Relaxed structures from a DFT study of CH3CH2O adsorbed on Ru(0001) precovered with 1.3 PhEt per nm²

They can include metastable forms and reference structures, such as a clean host or a free molecule. Learned potentials proposed many of the starting structures, and made any amorphous part.

A slab (C18H25ORu100), relaxed in rev-vdW-DF2 with the first 50 atoms held:
144
Lattice="13.5531 0 0 -6.7765 11.7373 0 0 0 25" pbc="T T F"
Ru 0 1.565 6
Ru 2.711 1.565 6
Ru 5.421 1.565 6
Ru 8.132 1.565 6
Ru 10.842 1.565 6
Ru -1.355 3.912 6
Ru 1.355 3.912 6
Ru 4.066 3.912 6
Ru 6.777 3.912 6
Ru 9.487 3.912 6
Ru -2.711 6.26 6
Ru 0 6.26 6
Ru 2.711 6.26 6
Ru 5.421 6.26 6
Ru 8.132 6.26 6
Ru -4.066 8.607 6
Ru -1.355 8.607 6
Ru 1.355 8.607 6
Ru 4.066 8.607 6
Ru 6.776 8.607 6
Ru -5.421 10.955 6
Ru -2.711 10.955 6
Ru 0 10.955 6
Ru 2.711 10.955 6
Ru 5.421 10.955 6
Ru 1.355 0.782 8.138
Ru 4.066 0.782 8.138
Ru 6.777 0.782 8.138
Ru 9.487 0.782 8.138
Ru 12.198 0.782 8.138
Ru 0 3.13 8.138
Ru 2.711 3.13 8.138
Ru 5.421 3.13 8.138
Ru 8.132 3.13 8.138
Ru 10.843 3.13 8.138
Ru -1.355 5.477 8.138
Ru 1.355 5.477 8.138
Ru 4.066 5.477 8.138
Ru 6.777 5.477 8.138
Ru 9.487 5.477 8.138
Ru -2.711 7.825 8.138
Ru 0 7.825 8.138
Ru 2.711 7.825 8.138
Ru 5.421 7.825 8.138
Ru 8.132 7.825 8.138
Ru -4.066 10.172 8.138
Ru -1.355 10.172 8.138
Ru 1.355 10.172 8.138
Ru 4.066 10.172 8.138
Ru 6.777 10.172 8.138
Ru 0 6.263 10.243
Ru 0.002 1.571 10.283
Ru 2.713 1.568 10.275
Ru 5.42 1.567 10.273
Ru 8.129 1.562 10.261
Ru 10.847 1.562 10.263
Ru -1.345 3.909 10.287
Ru 1.351 3.903 10.274
Ru 4.063 3.914 10.268
Ru 6.772 3.91 10.289
Ru 9.487 3.923 10.257
Ru -2.709 6.259 10.278
Ru 2.713 6.263 10.279
Ru 5.422 6.272 10.266
Ru 8.128 6.255 10.26
Ru -4.066 8.611 10.288
Ru -1.354 8.603 10.277
Ru 1.354 8.603 10.28
Ru 4.071 8.605 10.297
Ru 6.773 8.606 10.271
Ru -5.423 10.952 10.277
Ru -2.714 10.959 10.277
Ru 0 10.956 10.26
Ru 2.708 10.958 10.284
Ru 5.419 10.953 10.28
Ru 1.363 0.788 12.341
Ru 4.064 0.783 12.345
Ru 6.74 0.766 12.33
Ru 12.235 0.77 12.333
Ru 0.009 3.076 12.35
Ru 2.744 3.107 12.334
Ru 5.401 3.092 12.328
Ru 8.143 3.09 12.335
Ru 10.814 3.104 12.339
Ru 4.077 5.449 12.318
Ru 9.482 5.496 12.318
Ru 2.714 7.846 12.34
Ru -2.708 7.864 12.335
Ru -4.04 10.198 12.332
Ru -1.365 10.215 12.327
Ru 1.352 10.215 12.323
Ru 4.043 10.194 12.332
Ru 6.773 10.209 12.327
Ru 9.491 0.795 12.357
Ru 6.771 5.421 12.414
Ru -1.373 5.466 12.361
Ru 1.383 5.456 12.364
Ru 8.181 7.836 12.425
Ru 0.001 7.877 12.414
Ru 5.389 7.871 12.479
O 9.514 2.337 13.892
C 1.267 7.07 14.428
C 0.012 4.928 14.466
C -1.237 5.65 14.503
C 1.273 5.622 14.506
C 7.475 5.677 14.494
C 6.044 5.76 14.504
C 8.266 6.907 14.484
C -1.194 7.1 14.451
C 7.608 8.182 14.519
C 5.382 7.065 14.566
C 0.045 7.837 14.56
C 6.143 8.276 14.623
H -2.105 7.645 14.747
H 2.195 7.591 14.714
H 3.639 9.758 14.704
H 0.002 3.869 14.758
H 7.944 4.774 14.892
H 5.485 4.901 14.885
H 2.141 5.115 14.936
H -2.11 5.164 14.947
H 9.284 6.85 14.883
H 8.169 9.027 14.931
H 0.944 9.75 14.931
H 4.377 7.074 14.996
H -0.82 9.751 15.015
H 6.097 10.399 14.967
C 9.57 2.249 15.32
C 0.076 9.159 15.29
C 5.683 9.482 15.432
H 8.36 0.468 15.458
H 10.518 1.747 15.584
H 7.434 1.985 15.565
H 9.607 3.282 15.719
C 4.192 9.666 15.662
C 8.374 1.493 15.862
H 3.749 8.827 16.224
H 4.003 10.588 16.233
H 6.186 9.396 16.416
C 0.153 8.986 16.812
H 8.419 1.444 16.96
H 1.057 8.428 17.101
H -0.721 8.433 17.191
H 0.181 9.964 17.314

A slab (C18H25ORu100), relaxed in rev-vdW-DF2 with the first 50 atoms held:
144
Lattice="13.5531 0 0 -6.7765 11.7373 0 0 0 25" pbc="T T F"
Ru 0 1.565 6
Ru 2.711 1.565 6
Ru 5.421 1.565 6
Ru 8.132 1.565 6
Ru 10.842 1.565 6
Ru -1.355 3.912 6
Ru 1.355 3.912 6
Ru 4.066 3.912 6
Ru 6.777 3.912 6
Ru 9.487 3.912 6
Ru -2.711 6.26 6
Ru 0 6.26 6
Ru 2.711 6.26 6
Ru 5.421 6.26 6
Ru 8.132 6.26 6
Ru -4.066 8.607 6
Ru -1.355 8.607 6
Ru 1.355 8.607 6
Ru 4.066 8.607 6
Ru 6.776 8.607 6
Ru -5.421 10.955 6
Ru -2.711 10.955 6
Ru 0 10.955 6
Ru 2.711 10.955 6
Ru 5.421 10.955 6
Ru 1.355 0.782 8.138
Ru 4.066 0.782 8.138
Ru 6.777 0.782 8.138
Ru 9.487 0.782 8.138
Ru 12.198 0.782 8.138
Ru 0 3.13 8.138
Ru 2.711 3.13 8.138
Ru 5.421 3.13 8.138
Ru 8.132 3.13 8.138
Ru 10.843 3.13 8.138
Ru -1.355 5.477 8.138
Ru 1.355 5.477 8.138
Ru 4.066 5.477 8.138
Ru 6.777 5.477 8.138
Ru 9.487 5.477 8.138
Ru -2.711 7.825 8.138
Ru 0 7.825 8.138
Ru 2.711 7.825 8.138
Ru 5.421 7.825 8.138
Ru 8.132 7.825 8.138
Ru -4.066 10.172 8.138
Ru -1.355 10.172 8.138
Ru 1.355 10.172 8.138
Ru 4.066 10.172 8.138
Ru 6.777 10.172 8.138
Ru 6.775 3.913 10.245
Ru 0 6.262 10.239
Ru 5.422 10.956 10.243
Ru 0.001 1.555 10.271
Ru 2.71 1.565 10.279
Ru 5.425 1.567 10.279
Ru 8.124 1.568 10.29
Ru 10.838 1.568 10.263
Ru -1.362 3.918 10.271
Ru 1.361 3.919 10.287
Ru 4.073 3.912 10.276
Ru 9.488 3.916 10.271
Ru -2.704 6.252 10.29
Ru 2.708 6.251 10.293
Ru 5.42 6.258 10.291
Ru 8.138 6.26 10.281
Ru -4.071 8.612 10.264
Ru -1.346 8.609 10.281
Ru 1.346 8.612 10.27
Ru 4.077 8.613 10.275
Ru 6.776 8.61 10.266
Ru -5.426 10.956 10.276
Ru -2.713 10.954 10.285
Ru 0.001 10.959 10.282
Ru 2.71 10.96 10.277
Ru 4.036 0.747 12.33
Ru 9.473 0.779 12.332
Ru 0.003 3.116 12.319
Ru 2.664 3.129 12.332
Ru 10.878 3.16 12.323
Ru 9.542 5.497 12.348
Ru -2.753 7.849 12.324
Ru 2.73 7.822 12.315
Ru 5.41 7.813 12.345
Ru 8.174 7.824 12.323
Ru -4.02 10.156 12.334
Ru -1.351 10.17 12.342
Ru 1.319 10.161 12.329
Ru 6.783 0.733 12.36
Ru 1.397 0.807 12.351
Ru 12.194 0.814 12.366
Ru 5.381 3.1 12.415
Ru 8.163 3.118 12.369
Ru -1.376 5.457 12.385
Ru 1.375 5.461 12.377
Ru 4.016 5.505 12.354
Ru 6.782 5.504 12.365
Ru 0.002 7.85 12.376
Ru 6.822 10.148 12.414
Ru 4.035 10.161 12.371
O -0.014 6.264 13.821
C 6.675 2.409 14.429
C 5.464 4.553 14.442
C 5.499 9.461 14.432
C 6.725 11.595 14.437
C 12.258 0.599 14.505
C 7.946 3.104 14.512
C 7.946 4.541 14.485
C 6.713 5.286 14.509
C 4.233 10.161 14.517
C 4.243 11.599 14.477
C 5.413 3.111 14.556
C 6.768 10.152 14.553
H 0.867 0.401 14.718
H 6.671 1.342 14.709
H 4.55 5.101 14.724
H 5.488 8.395 14.716
H 10.1 0.383 14.776
H 8.867 5.061 14.779
H 12.27 1.604 14.936
H 8.804 2.584 14.946
H 3.369 9.642 14.94
H 4.192 1.399 14.982
H 3.317 2.936 14.984
H 6.713 6.283 14.958
H 7.999 8.442 14.979
H -4.694 9.98 15.009
C 4.268 2.46 15.294
C -0.037 6.262 15.264
C 7.906 9.499 15.302
H 2.094 6.553 15.47
H 1.136 8.063 15.472
H -0.036 5.205 15.582
H -0.989 6.728 15.569
C 1.155 7.016 15.815
C 4.433 2.549 16.817
C 7.722 9.575 16.824
H 1.133 7.001 16.916
H 5.36 2.054 17.144
H 4.475 3.598 17.149
H 6.791 9.077 17.136
H -5.88 10.621 17.162
H 3.589 2.064 17.33
H -4.993 9.088 17.343

A slab (C18H25ORu100), relaxed in rev-vdW-DF2 with the first 50 atoms held:
144
Lattice="13.5531 0 0 -6.7765 11.7373 0 0 0 25" pbc="T T F"
Ru 0 1.565 6
Ru 2.711 1.565 6
Ru 5.421 1.565 6
Ru 8.132 1.565 6
Ru 10.842 1.565 6
Ru -1.355 3.912 6
Ru 1.355 3.912 6
Ru 4.066 3.912 6
Ru 6.777 3.912 6
Ru 9.487 3.912 6
Ru -2.711 6.26 6
Ru 0 6.26 6
Ru 2.711 6.26 6
Ru 5.421 6.26 6
Ru 8.132 6.26 6
Ru -4.066 8.607 6
Ru -1.355 8.607 6
Ru 1.355 8.607 6
Ru 4.066 8.607 6
Ru 6.776 8.607 6
Ru -5.421 10.955 6
Ru -2.711 10.955 6
Ru 0 10.955 6
Ru 2.711 10.955 6
Ru 5.421 10.955 6
Ru 1.355 0.782 8.138
Ru 4.066 0.782 8.138
Ru 6.777 0.782 8.138
Ru 9.487 0.782 8.138
Ru 12.198 0.782 8.138
Ru 0 3.13 8.138
Ru 2.711 3.13 8.138
Ru 5.421 3.13 8.138
Ru 8.132 3.13 8.138
Ru 10.843 3.13 8.138
Ru -1.355 5.477 8.138
Ru 1.355 5.477 8.138
Ru 4.066 5.477 8.138
Ru 6.777 5.477 8.138
Ru 9.487 5.477 8.138
Ru -2.711 7.825 8.138
Ru 0 7.825 8.138
Ru 2.711 7.825 8.138
Ru 5.421 7.825 8.138
Ru 8.132 7.825 8.138
Ru -4.066 10.172 8.138
Ru -1.355 10.172 8.138
Ru 1.355 10.172 8.138
Ru 4.066 10.172 8.138
Ru 6.777 10.172 8.138
Ru 6.778 3.913 10.247
Ru -5.418 10.96 10.247
Ru 0.004 1.56 10.278
Ru 2.71 1.565 10.263
Ru 5.428 1.567 10.289
Ru 8.13 1.571 10.287
Ru 10.84 1.568 10.27
Ru -1.346 3.915 10.281
Ru 1.35 3.911 10.268
Ru 4.066 3.921 10.273
Ru 9.484 3.918 10.28
Ru -2.708 6.258 10.287
Ru -0.001 6.263 10.273
Ru 2.706 6.265 10.286
Ru 5.415 6.263 10.279
Ru 8.133 6.252 10.29
Ru -4.067 8.603 10.27
Ru -1.356 8.607 10.263
Ru 1.351 8.608 10.27
Ru 4.064 8.619 10.27
Ru 6.778 8.609 10.261
Ru -2.716 10.955 10.278
Ru 0.001 10.954 10.296
Ru 2.716 10.95 10.28
Ru 5.418 10.957 10.272
Ru 4.069 0.777 12.327
Ru 9.511 0.78 12.323
Ru 12.174 0.811 12.33
Ru 10.889 3.121 12.329
Ru -0.006 3.159 12.333
Ru 2.682 3.166 12.323
Ru -1.348 5.48 12.341
Ru 1.352 5.484 12.337
Ru 4.021 5.507 12.34
Ru 9.531 5.504 12.35
Ru -2.68 7.8 12.332
Ru -0.011 7.822 12.34
Ru 2.706 7.788 12.326
Ru 5.404 7.82 12.319
Ru 8.149 7.81 12.333
Ru -1.336 10.167 12.332
Ru 1.321 10.179 12.343
Ru 6.758 10.16 12.35
Ru 6.765 0.744 12.357
Ru 1.382 0.827 12.436
Ru 5.392 3.12 12.359
Ru 8.193 3.113 12.446
Ru 6.771 5.507 12.369
Ru -4.049 10.148 12.376
Ru 4.029 10.158 12.399
C 6.829 2.38 14.392
O 3.895 10.262 14.395
C 6.768 11.571 14.392
C 2.433 0.135 14.493
C 5.591 3.13 14.494
C 8.142 4.449 14.477
C 5.658 4.566 14.485
C 6.924 5.246 14.511
C -5.303 9.58 14.472
C 6.917 10.136 14.485
H 1.809 10.158 14.516
C -4.149 10.431 14.522
C 1.124 0.735 14.579
C 8.121 3.011 14.593
H 12.548 0.223 14.664
H 6.772 1.309 14.663
H 2.544 3.218 14.685
H 10.991 3.209 14.684
H 3.292 0.741 14.809
H 0.07 2.591 14.839
H 9.07 4.967 14.761
H 4.763 5.127 14.785
H 8.375 8.53 14.769
H 9.326 1.253 14.867
H 4.722 2.644 14.938
H 2.689 8.633 14.855
H 6.078 9.558 14.878
H -3.218 10.044 14.944
H 6.974 6.243 14.956
C 2.755 9.741 15.002
C 0.857 2.009 15.366
C 9.156 2.225 15.38
C 2.054 2.906 15.634
C 10.489 2.911 15.63
H 1.737 3.834 16.132
H 11.177 2.23 16.151
H 10.381 3.822 16.239
H 0.409 1.714 16.335
H 2.807 2.414 16.269
H 8.699 1.97 16.357
C 2.718 10.083 16.485
H 2.734 11.173 16.63
H 1.808 9.676 16.951
H 3.595 9.653 16.991

A slab (C18H25ORu100), relaxed in rev-vdW-DF2 with the first 50 atoms held:
144
Lattice="13.5531 0 0 -6.7765 11.7373 0 0 0 25" pbc="T T F"
Ru 0 1.565 6
Ru 2.711 1.565 6
Ru 5.421 1.565 6
Ru 8.132 1.565 6
Ru 10.842 1.565 6
Ru -1.355 3.912 6
Ru 1.355 3.912 6
Ru 4.066 3.912 6
Ru 6.777 3.912 6
Ru 9.487 3.912 6
Ru -2.711 6.26 6
Ru 0 6.26 6
Ru 2.711 6.26 6
Ru 5.421 6.26 6
Ru 8.132 6.26 6
Ru -4.066 8.607 6
Ru -1.355 8.607 6
Ru 1.355 8.607 6
Ru 4.066 8.607 6
Ru 6.776 8.607 6
Ru -5.421 10.955 6
Ru -2.711 10.955 6
Ru 0 10.955 6
Ru 2.711 10.955 6
Ru 5.421 10.955 6
Ru 1.355 0.782 8.138
Ru 4.066 0.782 8.138
Ru 6.777 0.782 8.138
Ru 9.487 0.782 8.138
Ru 12.198 0.782 8.138
Ru 0 3.13 8.138
Ru 2.711 3.13 8.138
Ru 5.421 3.13 8.138
Ru 8.132 3.13 8.138
Ru 10.843 3.13 8.138
Ru -1.355 5.477 8.138
Ru 1.355 5.477 8.138
Ru 4.066 5.477 8.138
Ru 6.777 5.477 8.138
Ru 9.487 5.477 8.138
Ru -2.711 7.825 8.138
Ru 0 7.825 8.138
Ru 2.711 7.825 8.138
Ru 5.421 7.825 8.138
Ru 8.132 7.825 8.138
Ru -4.066 10.172 8.138
Ru -1.355 10.172 8.138
Ru 1.355 10.172 8.138
Ru 4.066 10.172 8.138
Ru 6.777 10.172 8.138
Ru 2.71 6.26 10.243
Ru -4.068 8.61 10.244
Ru -0.002 1.569 10.282
Ru 2.711 1.563 10.276
Ru 5.423 1.567 10.282
Ru 8.129 1.563 10.262
Ru 10.846 1.564 10.264
Ru -1.351 3.913 10.271
Ru 1.361 3.907 10.273
Ru 4.061 3.906 10.273
Ru 6.772 3.914 10.271
Ru 9.489 3.912 10.28
Ru -2.713 6.252 10.273
Ru -0.001 6.262 10.267
Ru 5.42 6.263 10.267
Ru 8.134 6.252 10.274
Ru -1.357 8.611 10.287
Ru 1.355 8.602 10.282
Ru 4.069 8.598 10.28
Ru 6.779 8.609 10.289
Ru -5.42 10.95 10.279
Ru -2.711 10.949 10.277
Ru 2.71 10.949 10.27
Ru 0.003 10.955 10.288
Ru 5.418 10.955 10.288
Ru 1.337 0.826 12.334
Ru 4.082 0.825 12.333
Ru 6.737 0.769 12.339
Ru 12.24 0.766 12.34
Ru -0.026 3.113 12.332
Ru 2.715 3.082 12.345
Ru 5.452 3.111 12.331
Ru -1.362 5.439 12.32
Ru 6.784 5.44 12.318
Ru 9.489 5.466 12.344
Ru 0 7.837 12.341
Ru 5.423 7.836 12.344
Ru 1.341 10.209 12.328
Ru 4.08 10.21 12.326
Ru 9.489 0.793 12.355
Ru 8.131 3.13 12.368
Ru 10.846 3.131 12.367
Ru 1.329 5.459 12.366
Ru 4.093 5.457 12.368
Ru -2.683 7.804 12.364
Ru 8.106 7.802 12.368
Ru 2.713 7.874 12.42
Ru -4.063 10.222 12.409
Ru -1.307 10.196 12.355
Ru 6.73 10.201 12.357
O 9.501 2.337 13.869
C 1.479 7.091 14.437
C 3.939 7.111 14.438
C -5.299 9.414 14.436
C -2.836 9.409 14.436
C 2.727 4.945 14.482
C 1.467 5.642 14.507
C 3.974 5.661 14.509
C -4.071 7.256 14.466
C -2.815 7.962 14.505
C 8.23 7.967 14.509
C 2.704 7.854 14.563
C -4.066 10.166 14.551
H 0.551 7.614 14.724
H 4.859 7.648 14.725
H -1.909 9.935 14.72
H 7.329 9.943 14.72
H 2.734 3.886 14.775
H 9.48 6.197 14.762
H 0.595 5.142 14.934
H 4.855 5.175 14.937
H -1.947 7.466 14.946
H 7.359 7.474 14.948
H 1.83 0.335 14.995
H 3.599 0.333 14.991
H 1.802 9.759 14.958
H 3.57 9.777 14.969
C 9.517 2.297 15.304
C 2.69 9.18 15.285
C -4.062 11.478 15.299
H 8.277 0.534 15.458
H 7.376 2.071 15.511
H 10.455 1.798 15.605
H 9.547 3.342 15.659
C 8.301 1.568 15.836
C 2.682 9.018 16.811
C -4.059 11.277 16.821
H 8.325 1.545 16.936
H 1.795 8.457 17.144
H -4.949 10.716 17.147
H -3.169 10.715 17.142
H 3.574 8.473 17.154
H 2.719 0.508 17.342
H 2.67 10.001 17.306
